Relaxed point defects in CsScZnSeS2 (Cmc21)

Each is one defect in a periodic cell, named by the atoms that it adds and removes. Nearby atoms may have rearranged, and its site needn't be the most stable one. Unless it was free, the lattice is the bulk crystal's, which may come from another functional.

P in place of one S atom (Cs8PS15Sc8Se8Zn8, charge +3), relaxed in HSE06:
48
Lattice="5.8533 -7.8456 0 3.9022 0 -10.2332 9.7555 7.8456 0" pbc="T T T"
Sc 7.81 0.112 -10.178
Se 9.74 -1.728 -9.782
Se 13.666 -1.737 -9.828
Se 11.776 6.115 -9.818
Se 5.748 -1.698 -9.731
Cs 7.796 -4.065 -7.92
Cs 11.759 -3.92 -7.792
Cs 9.722 3.687 -7.799
Cs 13.633 3.7 -7.786
Zn 17.267 -0.83 -7.707
Zn 9.79 -0.557 -7.692
Zn 13.623 -0.561 -7.743
S 7.775 0.8 -7.655
S 11.703 0.831 -7.733
S 15.63 0.787 -7.728
Zn 6.1 -0.778 -7.619
P 9.782 -6.316 -6.107
S 9.805 -1.662 -5.669
S 13.621 -1.643 -5.7
S 11.609 6.04 -5.691
S 5.961 -1.843 -5.644
Sc 15.489 -0.052 -5.265
Sc 11.706 0.048 -5.184
Sc 7.934 -0.097 -5.135
Sc 3.916 -0.675 -4.894
Se 7.959 -6.012 -4.731
Se 5.711 1.811 -4.695
Se 9.692 1.849 -4.694
Se 13.73 1.87 -4.699
S 15.65 -0.726 -2.73
S 7.781 -0.698 -2.63
S 11.709 -0.679 -2.633
Zn 2.076 0.541 -2.6
Zn 9.739 0.688 -2.585
Zn 13.645 0.669 -2.631
Cs 7.775 4.155 -2.587
Cs 5.93 -3.777 -2.463
Cs 9.783 -3.607 -2.539
Zn 5.769 0.51 -2.54
Cs 11.672 4.009 -2.508
S 3.892 -0.937 -2.435
S 7.798 -6.146 -0.614
S 5.807 1.725 -0.605
S 9.76 1.748 -0.55
S 13.72 1.706 -0.562
Sc 15.609 0.04 -0.381
Sc 11.687 0.09 -0.12
Sc 7.807 0.115 -0.041

P in place of one S atom (Cs8PS15Sc8Se8Zn8, charge +2, atomic moments summing to 0.6 μB), relaxed in HSE06:
48
Lattice="5.8533 -7.8456 0 3.9022 0 -10.2332 9.7555 7.8456 0" pbc="T T T"
Sc 7.781 0.095 -10.157
Se 9.74 -1.738 -9.794
Se 13.682 -1.726 -9.843
Se 11.759 6.104 -9.792
Se 5.745 -1.659 -9.605
Cs 11.814 -3.834 -7.839
Cs 9.736 3.664 -7.787
Cs 7.813 -4.006 -7.72
Zn 17.25 -0.829 -7.68
Zn 9.779 -0.561 -7.701
Zn 13.649 -0.555 -7.737
S 7.8 0.784 -7.658
S 11.712 0.819 -7.743
S 15.633 0.806 -7.721
Cs 13.657 3.726 -7.727
Zn 5.787 -0.518 -7.492
P 4.352 1.338 -6.6
S 9.822 -1.679 -5.678
S 13.646 -1.634 -5.696
S 11.612 6.006 -5.687
S 5.936 -1.817 -5.575
Sc 7.917 -0.124 -5.162
Sc 11.72 0.031 -5.178
Sc 15.547 -0.006 -5.206
Sc 3.849 -0.536 -4.919
Se 5.75 1.758 -4.834
Se 7.918 -6.168 -4.741
Se 9.711 1.837 -4.688
Se 13.692 1.862 -4.666
S 15.618 -0.765 -2.667
Cs 9.749 -3.671 -2.626
S 7.787 -0.709 -2.63
S 11.705 -0.695 -2.617
Zn 5.752 0.464 -2.582
Zn 2.01 0.595 -2.588
Zn 13.651 0.649 -2.598
Zn 9.744 0.679 -2.583
Cs 7.766 4.137 -2.615
Cs 5.914 -3.781 -2.537
Cs 11.679 4.034 -2.453
S 3.85 -0.913 -2.446
S 5.801 1.718 -0.664
S 7.782 -6.137 -0.577
S 13.719 1.708 -0.533
S 9.755 1.753 -0.549
Sc 15.621 0.028 -0.321
Sc 7.799 0.112 -0.055
Sc 11.696 0.105 -0.101

P in place of one S atom (Cs8PS15Sc8Se8Zn8, charge +1), relaxed in HSE06:
48
Lattice="5.8533 -7.8456 0 3.9022 0 -10.2332 9.7555 7.8456 0" pbc="T T T"
Sc 11.698 0.05 -10.208
Sc 7.808 0.211 -10.196
Se 11.626 6.023 -9.902
Se 13.582 -1.83 -9.768
Se 9.591 -1.775 -9.75
Se 5.385 -1.386 -9.23
P 4.137 0.309 -7.991
Cs 7.749 -4.089 -7.659
Cs 11.678 -4.112 -7.697
Zn 9.794 -0.615 -7.651
Zn 13.666 -0.609 -7.693
S 15.683 0.692 -7.737
S 11.725 0.766 -7.695
S 7.999 0.93 -7.669
Cs 13.608 3.655 -7.667
Cs 9.775 3.816 -7.675
Zn 11.769 7.074 -7.723
Zn 6.202 -0.308 -7.17
S 13.668 -1.696 -5.664
S 9.802 -1.697 -5.624
S 11.691 6.032 -5.636
S 6.027 -1.769 -5.463
Sc 15.641 -0.075 -5.231
Sc 3.93 -0.27 -5.066
Sc 11.744 -0.043 -5.15
Sc 7.95 -0.057 -4.914
Se 7.935 -6.145 -4.809
Se 5.848 1.697 -4.662
Se 13.706 1.809 -4.706
Se 9.809 1.824 -4.598
S 15.606 -0.734 -2.662
Cs 5.905 -3.758 -2.59
Cs 9.787 -3.751 -2.619
S 11.694 -0.778 -2.604
Zn 1.996 0.616 -2.647
Zn 13.591 0.615 -2.648
Cs 7.79 4.094 -2.641
Cs 11.679 4.117 -2.556
S 3.874 -0.828 -2.493
S 7.837 -0.765 -2.484
Zn 5.832 0.556 -2.537
Zn 9.794 0.638 -2.502
S 7.784 -6.092 -0.654
S 13.522 1.777 -0.625
S 5.84 1.717 -0.541
S 9.733 1.69 -0.472
Sc 15.425 0.226 -0.324
Sc 11.661 -0.016 -0.036

P in place of one S atom (Cs8PS15Sc8Se8Zn8, atomic moments summing to 0.5 μB), relaxed in HSE06:
48
Lattice="5.8533 -7.8456 0 3.9022 0 -10.2332 9.7555 7.8456 0" pbc="T T T"
Se 9.744 -1.816 -9.755
Se 13.648 -1.827 -9.759
Se 11.701 6.052 -9.752
Se 5.833 -1.759 -9.7
Cs 7.792 -4.101 -7.693
Cs 11.721 -4.107 -7.677
Zn 9.778 -0.614 -7.669
Zn 13.643 -0.605 -7.678
P 3.909 0.687 -7.708
S 7.867 0.797 -7.685
S 11.71 0.772 -7.699
S 15.583 0.763 -7.7
Cs 9.77 3.757 -7.663
Cs 13.656 3.768 -7.659
Zn 17.538 -0.587 -7.642
Zn 5.936 -0.528 -7.612
S 5.912 -1.708 -5.621
S 9.77 -1.691 -5.633
S 13.648 -1.693 -5.644
S 11.67 6.116 -5.618
Sc 3.908 -0.107 -5.138
Sc 15.604 -0.053 -5.147
Sc 7.832 -0.035 -5.115
Sc 11.713 -0.039 -5.135
Se 7.827 -6.063 -4.685
Se 5.849 1.787 -4.647
Se 9.771 1.816 -4.625
Se 13.663 1.811 -4.644
Cs 5.88 -3.753 -2.58
Cs 9.772 -3.748 -2.583
S 7.82 -0.769 -2.571
S 11.712 -0.776 -2.579
S 15.619 -0.762 -2.597
Zn 1.983 0.594 -2.581
Zn 5.86 0.586 -2.556
Zn 13.657 0.595 -2.565
Cs 7.812 4.096 -2.562
S 3.913 -0.792 -2.55
Zn 9.771 0.6 -2.543
Cs 11.717 4.103 -2.525
S 7.829 -6.141 -0.563
S 5.867 1.681 -0.527
S 9.76 1.683 -0.511
S 13.641 1.699 -0.542
Sc 5.843 -7.76 -0.08
Sc 7.81 0.033 -0.015
Sc 11.699 0.029 -0.015
Sc 3.911 0.056 -0.02

P in place of one S atom (Cs8PS15Sc8Se8Zn8, charge -1), relaxed in HSE06:
48
Lattice="5.8533 -7.8456 0 3.9022 0 -10.2332 9.7555 7.8456 0" pbc="T T T"
Sc 9.763 -7.777 -10.151
Se 5.857 -1.831 -9.759
Se 9.761 -1.824 -9.756
Se 13.655 -1.823 -9.759
Se 11.681 6.023 -9.758
P 9.764 -6.969 -7.699
Cs 7.791 -4.085 -7.661
Cs 11.723 -4.119 -7.665
Zn 5.773 -0.559 -7.677
Zn 9.756 -0.6 -7.68
Zn 13.655 -0.589 -7.684
Zn 17.65 -0.543 -7.678
S 7.819 0.754 -7.703
S 11.704 0.774 -7.71
S 15.598 0.758 -7.718
Cs 9.765 3.763 -7.665
Cs 13.663 3.771 -7.669
S 13.647 -1.687 -5.656
S 5.875 -1.692 -5.635
S 9.764 -1.681 -5.641
S 11.692 6.152 -5.65
Sc 3.903 0.001 -5.253
Sc 7.789 -0.045 -5.167
Sc 15.625 -0.056 -5.139
Sc 11.711 -0.039 -5.142
Se 13.652 1.803 -4.652
Se 7.785 -6.032 -4.62
Se 5.878 1.825 -4.624
Se 9.759 1.804 -4.64
Cs 5.856 -3.753 -2.559
Cs 9.766 -3.777 -2.561
S 3.915 -0.782 -2.565
S 7.814 -0.784 -2.586
S 11.708 -0.787 -2.6
S 15.606 -0.786 -2.619
Zn 1.954 0.56 -2.559
Zn 5.851 0.576 -2.564
Zn 9.763 0.581 -2.562
Zn 13.672 0.576 -2.566
Cs 7.825 4.102 -2.554
Cs 11.724 4.114 -2.571
S 13.64 1.68 -0.553
S 7.83 -6.165 -0.547
S 5.867 1.659 -0.521
S 9.759 1.672 -0.534
Sc 3.887 0.011 -0.04
Sc 7.808 0.024 -0.032
Sc 11.724 0.029 -0.012
